Relaxed structures: Fm-3m CoSi2(110) on Pnma Ni2Ge(001)

1 cell of CoSi2(110) on 1 of Ni2Ge(001), with [1-10] along [010]; the film is strained by +0.9% and −4.8% in the plane and +2.0% along its normal. The learned potential PET-MAD placed the film on the substrate, for up to three pairs of terminations. DFT then relaxed up to 6 Å on each side of the interface, with the rest of the substrate held and the rest of the film rigid, and the same atoms of each slab alone.

The interface (7 Co, 8 Ge, 16 Ni and 14 Si atoms), relaxed in r2SCAN+rVV10:
45
Lattice="3.7867 0 0 0 5.0554 0 0 0 40.32" pbc="T T F"
Ge 2.839 0.935 6.991
Ni 2.838 3.397 7.439
Ni 0.946 1.75 8.174
Ge 0.946 4.139 8.496
Ni 2.84 0.259 9.348
Ni 2.84 2.771 9.865
Ge 0.947 1.485 10.532
Ni 0.946 4.196 10.896
Ni 2.84 0.862 11.802
Ge 2.84 3.592 12.165
Ni 0.947 2.302 12.847
Ni 0.947 4.83 13.443
Ge 2.84 1.064 14.126
Ni 2.84 3.397 14.507
Ni 0.947 1.661 15.389
Ge 0.947 4.017 15.705
Ni 2.84 0.26 16.486
Ni 2.841 2.766 16.999
Ge 0.947 1.479 17.77
Ni 0.947 4.16 17.97
Ni 2.841 1.229 19.123
Ge 2.841 3.845 19.397
Ni 0.948 2.601 20.058
Ni 0.948 0.077 20.198
Co 2.842 0.155 21.818
Si 0.949 1.417 22.012
Si 0.949 3.889 22.045
Si 2.843 1.359 23.831
Si 2.843 3.947 23.811
Co 0.949 2.649 23.851
Co 2.843 0.108 25.727
Si 0.95 1.381 25.759
Si 0.95 3.897 25.772
Si 2.844 1.364 27.661
Co 0.95 2.633 27.662
Si 2.842 3.901 27.661
Si 0.95 1.369 29.539
Si 0.95 3.902 29.537
Co 2.842 0.106 29.596
Co 0.947 2.636 31.412
Si 2.842 1.364 31.509
Si 2.842 3.91 31.51
Si 0.944 1.387 33.337
Si 0.943 3.886 33.339
Co 2.835 0.11 33.377

The strained slab of Fm-3m CoSi2(110) alone (7 Co and 14 Si atoms), relaxed in r2SCAN+rVV10:
21
Lattice="3.7867 0 0 0 5.0554 0 0 0 25.6" pbc="T T F"
Co 2.847 0.114 7.021
Si 0.954 1.395 7.116
Si 0.954 3.888 7.116
Si 2.848 1.358 8.941
Si 2.848 3.925 8.94
Co 0.955 2.641 9.01
Co 2.849 0.112 10.867
Si 0.955 1.376 10.899
Si 0.955 3.905 10.9
Si 2.85 1.37 12.799
Co 0.956 2.64 12.799
Si 2.848 3.908 12.798
Co 2.848 0.113 14.733
Si 0.956 1.375 14.676
Si 0.956 3.909 14.674
Co 0.954 2.643 16.55
Si 2.848 1.371 16.646
Si 2.848 3.916 16.648
Co 2.841 0.117 18.515
Si 0.95 1.394 18.474
Si 0.949 3.893 18.476

The interface (7 Co, 8 Ge, 16 Ni and 14 Si atoms), relaxed in r2SCAN+rVV10:
45
Lattice="3.7867 0 0 0 5.0554 0 0 0 40.32" pbc="T T F"
Ni 0.951 1.645 6.988
Ge 0.949 4.091 7.089
Ni 2.841 0.263 7.97
Ni 2.841 2.823 8.275
Ge 0.947 1.541 9.211
Ni 0.947 4.196 9.501
Ni 2.842 0.865 10.409
Ge 2.842 3.58 10.728
Ni 0.948 2.318 11.499
Ni 0.947 4.83 12.043
Ge 2.84 1.064 12.725
Ni 2.84 3.397 13.106
Ni 0.947 1.658 13.966
Ge 0.947 3.991 14.347
Ni 2.841 0.231 15.051
Ni 2.842 2.755 15.606
Ge 0.949 1.477 16.324
Ni 0.95 4.228 16.689
Ni 2.844 0.894 17.619
Ge 2.844 3.58 17.851
Ni 0.951 2.279 18.619
Ni 0.954 4.803 19.4
Ge 2.847 0.979 19.994
Ni 2.847 3.304 20.087
Si 0.954 3.337 21.356
Si 0.955 0.679 22.034
Co 2.848 1.988 22.11
Co 0.957 4.088 23.631
Si 2.85 0.421 23.806
Si 2.85 2.925 24.093
Si 0.957 0.272 25.742
Co 2.85 1.539 25.797
Si 0.957 2.839 25.776
Si 2.85 0.293 27.692
Si 2.852 2.811 27.693
Co 0.958 4.08 27.693
Si 0.958 0.294 29.568
Co 2.849 1.554 29.627
Si 0.958 2.816 29.57
Co 0.955 4.084 31.444
Si 2.85 0.302 31.541
Si 2.85 2.811 31.54
Si 0.951 0.278 33.37
Co 2.843 1.557 33.409
Si 0.952 2.834 33.368

The interface (7 Co, 8 Ge, 16 Ni and 14 Si atoms), relaxed in r2SCAN+rVV10:
45
Lattice="3.7867 0 0 0 5.0554 0 0 0 40.32" pbc="T T F"
Ni 2.838 0.05 6.967
Ni 2.838 2.7 7.392
Ge 0.946 1.385 7.559
Ni 0.946 4.139 8.227
Ni 2.845 0.848 9.187
Ge 2.84 3.575 9.524
Ni 0.949 2.26 10.212
Ni 0.947 4.797 10.766
Ge 2.84 1.056 11.484
Ni 2.84 3.397 11.861
Ni 0.947 1.658 12.721
Ge 0.947 3.991 13.102
Ni 2.84 0.226 13.785
Ni 2.84 2.753 14.381
Ge 0.947 1.46 15.066
Ni 0.947 4.176 15.453
Ni 2.841 0.857 16.288
Ge 2.841 3.576 16.706
Ni 0.948 2.288 17.397
Ni 0.948 4.824 17.975
Ge 2.842 1.048 18.632
Ni 2.842 3.363 19.082
Ni 0.949 1.791 19.963
Ge 0.949 4.17 20.221
Si 2.843 1.834 21.572
Co 0.95 0.496 22.034
Si 2.844 4.337 22.177
Co 2.844 2.839 23.792
Si 0.951 4.168 23.895
Si 0.951 1.609 23.995
Co 0.951 0.29 25.822
Si 2.844 1.576 25.779
Si 2.844 4.077 25.795
Si 0.951 1.549 27.715
Co 2.844 2.819 27.716
Si 0.95 4.087 27.715
Co 0.949 0.292 29.65
Si 2.844 1.554 29.593
Si 2.844 4.088 29.591
Co 2.842 2.822 31.466
Si 0.949 1.549 31.563
Si 0.949 4.095 31.564
Co 0.942 0.295 33.431
Si 2.838 1.573 33.391
Si 2.837 4.072 33.393
